Relaxed point defects in SbEr2Rb3S6 (C2/m)

Each is one defect in a periodic cell, named by the atoms that it adds and removes. Nearby atoms may have rearranged, and its site needn't be the most stable one. Unless it was free, the lattice is the bulk crystal's, which may come from another functional.

Sb in place of one Rb atom (Er8Rb11S24Sb5, charge +1, atomic moments summing to 0.5 μB), loosely relaxed in r2SCAN:
48
Lattice="-5.8404 -6.0687 7.6239 -5.8404 6.0687 7.6239 -8.1763 -6.0687 -7.6244" pbc="T T T"
Rb -9.393 -4.056 -3.867
S -8.328 -1.932 -1.573
S -11.726 -8.128 -1.471
S -8.103 -6.066 -1.511
S -11.727 -4.002 -1.471
Er -3.473 -2.062 -0.052
Sb -10.613 -6.064 -0.048
Er -6.989 -4.129 -0.025
Er -10.591 -2.028 0.07
Sb -6.825 0.002 0.174
S -9.307 -8.13 1.392
S -12.845 -6.067 1.363
S -9.307 -4 1.393
S -5.832 -2.024 1.445
S -9.378 0.004 1.445
S -2.416 0.002 1.415
S -12.871 -10.083 1.475
S -12.87 -2.051 1.474
Rb -11.7 -8.029 3.757
Rb -8.218 -6.067 3.782
Rb -11.698 -4.105 3.756
Rb -4.577 -4.126 3.802
Rb -15.232 -2.008 3.757
Rb -8.209 -2.015 3.8
Rb -11.66 0.002 3.802
Rb -4.676 0.003 3.83
Rb -8.209 2.02 3.801
Sb -14.796 -6.065 4.613
S -14.167 -4.131 6.053
S -7.02 -4.038 6.128
S -10.573 -2.091 6.131
S -10.574 2.095 6.132
S -7.019 4.042 6.128
S -17.525 -6.066 6.221
S -10.494 -6.067 6.199
S -6.991 0.002 6.159
Sb -5.887 -6.067 7.617
Er -9.315 -4.002 7.571
Er -5.853 -2.039 7.613
Er -12.829 -1.936 7.599
Sb -9.234 0.002 7.606
Er -5.854 2.043 7.612
Er -16.434 -4.034 7.695
S -8.155 -2.003 9.048
S -11.745 0.003 9.05
S -8.155 2.007 9.048
S -11.674 -4.042 9.069
Rb -10.417 -1.937 11.425

Sb in place of one Er atom (Er7Rb12S24Sb5, charge +2), relaxed in r2SCAN:
48
Lattice="-5.8404 -6.0687 7.6239 -5.8404 6.0687 7.6239 -8.1763 -6.0687 -7.6244" pbc="T T T"
Rb -9.342 -4.073 -3.793
S -11.869 -8.142 -1.396
S -8.163 -6.063 -1.426
S -11.694 -4.018 -1.443
S -8.177 -2.018 -1.443
Sb -10.405 -6.024 0.013
Er -14.014 -4.026 -0.001
Er -7.007 -4.012 0.001
Er -10.521 -2.028 -0.02
Er -3.491 -2.028 0.018
Sb -14.015 -0.073 -0.001
Sb -7.01 -0.01 0
S -12.884 -9.961 1.408
S -12.977 -6.217 1.398
S -5.836 -2.017 1.442
S -9.377 0.015 1.439
S -2.357 -0.004 1.423
S -9.303 -8.102 1.471
S -9.334 -4.049 1.461
S -12.849 -2.058 1.474
Rb -11.651 -8.062 3.832
Rb -15.212 -6.061 3.828
Rb -8.139 -6.051 3.821
Rb -11.719 -4.11 3.819
Rb -4.672 -4.072 3.793
Rb -15.248 -1.994 3.818
Rb -8.203 -1.995 3.794
Rb -11.715 0.017 3.803
Rb -4.641 0.007 3.797
Rb -8.134 1.96 3.802
S -7.004 4.011 6.149
S -17.498 -6.072 6.199
S -10.479 -6.051 6.189
S -14.075 -4.015 6.155
S -6.968 -3.897 6.211
S -10.553 -2.033 6.155
S -6.875 -0.141 6.222
S -10.521 2.017 6.163
Er -16.328 -4.044 7.626
Er -9.361 -4.042 7.62
Er -12.85 -2.06 7.623
Sb -5.844 -2.026 7.621
Sb -9.448 0.046 7.612
S -7.985 -2.074 9.028
S -11.691 0.003 9.049
S -11.616 -4.015 9.088
S -8.158 2.052 9.067
Rb -10.448 -1.995 11.431

Sb in place of one Er atom (Er7Rb12S24Sb5, charge +3, atomic moments summing to 0.7 μB), relaxed in r2SCAN:
48
Lattice="-5.8404 -6.0687 7.6239 -5.8404 6.0687 7.6239 -8.1763 -6.0687 -7.6244" pbc="T T T"
Rb -9.344 -4.061 -3.802
S -11.844 -8.111 -1.39
S -8.211 -6.065 -1.406
S -11.667 -4.064 -1.413
S -8.173 -2.018 -1.44
Sb -10.425 -6.031 0.013
Er -7.008 -4.004 0
Er -10.514 -2.012 -0.013
Er -3.495 -2.012 0.013
Sb -7.009 -0.016 -0.001
S -12.888 -9.953 1.406
S -9.33 -8.073 1.442
S -12.947 -6.204 1.385
S -9.356 -4.082 1.444
S -5.839 -2.018 1.436
S -9.377 0.02 1.439
S -2.356 -0.01 1.431
S -12.854 -2.055 1.467
Rb -11.649 -8.068 3.837
Rb -15.19 -6.063 3.834
Rb -8.119 -6.051 3.82
Rb -11.711 -4.09 3.829
Rb -4.669 -4.062 3.801
Rb -15.251 -2.014 3.81
Rb -8.206 -2 3.786
Rb -11.735 0.018 3.804
Rb -4.663 0.005 3.79
Rb -8.142 1.98 3.795
S -17.498 -6.08 6.193
S -10.478 -6.05 6.187
S -14.07 -4.015 6.165
S -6.964 -3.884 6.216
S -10.524 -2.004 6.183
S -6.907 -0.135 6.238
S -10.499 1.989 6.182
S -6.997 4.015 6.154
Er -16.336 -4.054 7.618
Er -9.356 -4.054 7.628
Er -12.847 -2.069 7.624
Sb -5.84 -2.034 7.624
Sb -9.43 0.04 7.615
Er -5.84 2.053 7.624
Sb -5.839 5.992 7.623
S -8.01 -2.043 9.015
S -11.645 0.003 9.03
S -8.186 2.005 9.04
S -11.624 -4.017 9.08
Rb -10.443 -2.016 11.436
